Relaxed structures: P-421m AgYTe2(100) on P-4m2 InGaAs2(112) [zincblende (110)]

3 cells of AgYTe2(100) on 2 of InGaAs2(112), with [01-1] along [11-1]; the film is strained by +3.2% and −4.9% in the plane and +1.4% along its normal. The learned potential PET-MAD placed the film on the substrate, for up to three pairs of terminations. DFT then relaxed up to 6 Å on each side of the interface, with the rest of the substrate held and the rest of the film rigid, and the same atoms of each slab alone.

The interface (21 Ag, 44 As, 22 Ga, 22 In, 42 Te and 21 Y atoms), relaxed in r2SCAN+rVV10:
172
Lattice="0 8.3214 0 -11.6777 0 0 0 0 60.48" pbc="T T F"
As -7.367 1.678 6.579
As -1.529 1.678 6.579
As -7.596 6.077 6.74
As -1.758 6.077 6.74
In -6.252 3.92 7.318
In -0.413 3.92 7.318
Ga -6.257 8.002 7.383
Ga -0.419 8.002 7.383
In -8.735 1.801 8.853
In -2.896 1.801 8.853
Ga -8.751 5.968 8.93
Ga -2.912 5.968 8.93
As -10.212 7.96 8.919
As -4.373 7.96 8.919
As -10.202 3.971 9.088
As -4.363 3.971 9.088
As -7.308 5.916 10.971
As -1.469 5.916 10.971
As -7.345 1.921 11.112
As -1.506 1.921 11.112
Ga -5.856 3.903 11.084
Ga -0.017 3.903 11.084
In -5.857 8.094 11.089
In -0.018 8.094 11.089
Ga -8.758 1.857 13.143
Ga -2.919 1.857 13.143
As -10.218 3.852 13.059
As -4.379 3.852 13.059
In -8.758 6.018 13.143
In -2.919 6.018 13.143
As -10.218 8.183 13.227
As -4.379 8.183 13.227
As -7.299 1.804 15.139
As -1.46 1.804 15.139
In -5.839 3.969 15.223
In 0 3.969 15.223
Ga -5.839 8.13 15.223
Ga 0 8.13 15.223
As -7.299 6.135 15.307
As -1.46 6.135 15.307
As -10.218 8.077 17.22
As -4.379 8.077 17.22
In -8.758 1.921 17.303
In -2.919 1.921 17.303
Ga -8.758 6.082 17.303
Ga -2.919 6.082 17.303
As -10.218 4.086 17.387
As -4.379 4.086 17.387
As -7.299 6.028 19.3
As -1.46 6.028 19.3
Ga -5.839 4.033 19.383
Ga 0 4.033 19.383
In -5.839 8.194 19.383
In 0 8.194 19.383
As -7.299 2.038 19.467
As -1.46 2.038 19.467
As -10.218 3.98 21.38
As -4.379 3.98 21.38
Ga -8.758 1.985 21.463
Ga -2.919 1.985 21.463
In -8.758 6.145 21.463
In -2.919 6.145 21.463
As -10.218 8.311 21.547
As -4.379 8.311 21.547
As -7.351 1.898 23.448
As -1.431 1.897 23.491
In -5.865 4.049 23.534
In -0.004 4.078 23.509
Ga -5.86 8.25 23.504
As -1.441 6.242 23.616
Ga -11.642 8.218 23.568
As -7.304 6.242 23.682
As -4.292 8.216 25.394
Ga -2.985 6.151 25.535
In -8.849 2.008 25.602
As -10.218 8.09 25.644
In -2.836 2.075 25.708
As -10.212 4.224 25.653
As -4.399 4.165 25.681
Ga -8.635 6.131 25.812
As -6.991 2.236 27.418
Ga -0.186 4.28 27.438
In -5.876 8.13 27.402
In -0.365 8.125 27.526
As -1.918 6.02 27.742
As -7.326 6.047 27.935
Ga -5.493 4.247 27.964
As -1.421 2.193 28.072
Ag -3.868 2.717 29.319
Te -8.573 1.737 29.425
Te -10.51 5.403 29.452
Te -4.475 8.287 29.812
Y -3.426 5.481 30.343
Y -11.366 2.658 30.581
Y -7.337 7.576 30.74
Ag -8.394 4.143 30.959
Ag -0.526 6.683 31.111
Te -2.427 2.861 31.914
Te -10.145 0.061 32.045
Te -6.061 5.173 32.032
Te -6.438 1.229 32.924
Te -2.54 6.872 32.907
Te -10.363 4.061 33.058
Y -3.716 1.16 34.22
Y -7.571 3.795 34.282
Ag -2.538 4.41 34.33
Y -11.44 6.697 34.34
Ag -6.452 7.115 34.254
Ag -10.329 1.611 34.406
Te -0.929 0.784 35.742
Te -4.822 3.558 35.742
Te -8.714 6.332 35.742
Te -8.469 1.998 36.469
Te -0.684 4.771 36.469
Te -4.576 7.545 36.469
Ag -4.516 1.682 37.907
Y -11.157 2.258 37.914
Ag -8.409 4.456 37.907
Y -3.372 5.032 37.914
Ag -0.624 7.23 37.907
Y -7.265 7.806 37.914
Te -2.238 2.579 39.353
Te -6.131 5.353 39.353
Te -10.023 8.126 39.353
Te -6.379 1.367 40.081
Te -10.271 4.141 40.081
Te -2.486 6.914 40.081
Y -3.689 1.105 41.525
Ag -10.328 1.682 41.52
Y -7.581 3.878 41.525
Ag -2.543 4.456 41.52
Y -11.474 6.652 41.525
Ag -6.436 7.23 41.52
Te -0.929 0.784 42.965
Te -4.822 3.558 42.965
Te -8.714 6.332 42.965
Te -8.469 1.998 43.693
Te -0.684 4.771 43.693
Te -4.576 7.545 43.693
Ag -4.516 1.682 45.131
Y -11.157 2.258 45.137
Ag -8.409 4.456 45.131
Y -3.372 5.032 45.137
Ag -0.624 7.23 45.131
Y -7.265 7.806 45.137
Te -2.238 2.579 46.577
Te -6.131 5.353 46.577
Te -10.023 8.126 46.577
Te -6.379 1.367 47.305
Te -10.271 4.141 47.305
Te -2.486 6.914 47.305
Y -3.704 1.054 48.73
Ag -10.271 1.715 48.714
Y -7.596 3.828 48.73
Ag -2.486 4.489 48.714
Y -11.489 6.601 48.73
Ag -6.379 7.263 48.714
Te -0.883 0.826 50.119
Te -4.775 3.599 50.119
Te -8.668 6.373 50.119
Te -8.582 2.12 51.033
Te -0.797 4.894 51.033
Te -4.69 7.668 51.033
Ag -3.529 1.708 51.913
Ag -7.422 4.482 51.913
Ag -11.314 7.256 51.913
Y -11.442 2.234 52.457
Y -3.657 5.008 52.457
Y -7.55 7.782 52.457
Te -10.075 0.063 54.032
Te -2.289 2.836 54.032
Te -6.182 5.61 54.032

The strained slab of P-421m AgYTe2(100) alone (21 Ag, 42 Te and 21 Y atoms), relaxed in r2SCAN+rVV10:
84
Lattice="0 8.3214 0 -11.6777 0 0 0 0 38.4" pbc="T T F"
Te -8.582 1.865 6.662
Te -0.797 4.639 6.662
Te -4.69 7.412 6.662
Y -11.088 2.427 8.247
Y -3.302 5.201 8.246
Y -7.195 7.975 8.246
Ag -4.049 0.611 8.793
Ag -7.943 3.389 8.791
Ag -0.158 6.164 8.791
Te -2.246 2.518 9.678
Te -6.138 5.292 9.678
Te -10.03 8.066 9.679
Te -6.281 1.188 10.599
Te -10.174 3.962 10.599
Te -2.389 6.735 10.599
Y -3.534 1.017 11.992
Ag -10.21 1.502 11.98
Y -7.427 3.791 11.991
Ag -2.424 4.275 11.979
Y -11.319 6.565 11.991
Ag -6.317 7.049 11.979
Te -0.802 0.667 13.418
Te -4.695 3.441 13.418
Te -8.587 6.215 13.418
Te -8.342 1.88 14.146
Te -0.557 4.654 14.146
Te -4.449 7.428 14.146
Ag -4.389 1.565 15.584
Y -11.03 2.141 15.59
Ag -8.282 4.338 15.584
Y -3.245 4.915 15.59
Ag -0.497 7.112 15.584
Y -7.138 7.688 15.59
Te -2.111 2.461 17.03
Te -6.004 5.235 17.03
Te -9.896 8.009 17.03
Te -6.252 1.249 17.758
Te -10.144 4.023 17.758
Te -2.359 6.797 17.758
Y -3.562 0.987 19.201
Ag -10.201 1.564 19.197
Y -7.454 3.761 19.201
Ag -2.416 4.338 19.197
Y -11.347 6.535 19.201
Ag -6.309 7.112 19.197
Te -0.802 0.667 20.642
Te -4.695 3.441 20.642
Te -8.587 6.215 20.642
Te -8.342 1.88 21.369
Te -0.557 4.654 21.369
Te -4.449 7.428 21.369
Ag -4.389 1.565 22.807
Y -11.03 2.141 22.813
Ag -8.282 4.338 22.807
Y -3.245 4.915 22.813
Ag -0.497 7.112 22.807
Y -7.138 7.688 22.813
Te -2.111 2.461 24.253
Te -6.004 5.235 24.253
Te -9.896 8.009 24.253
Te -6.252 1.249 24.981
Te -10.144 4.023 24.981
Te -2.359 6.797 24.981
Y -3.576 0.936 26.407
Ag -10.144 1.597 26.39
Y -7.469 3.71 26.407
Ag -2.359 4.371 26.39
Y -11.362 6.484 26.407
Ag -6.252 7.145 26.39
Te -0.756 0.708 27.795
Te -4.648 3.482 27.795
Te -8.541 6.256 27.795
Te -8.456 2.002 28.709
Te -0.67 4.776 28.709
Te -4.563 7.55 28.709
Ag -3.402 1.591 29.59
Ag -7.295 4.364 29.59
Ag -11.187 7.138 29.59
Y -11.315 2.117 30.133
Y -3.53 4.891 30.133
Y -7.423 7.664 30.133
Te -2.162 2.719 31.709
Te -6.055 5.492 31.709
Te -9.948 8.266 31.709
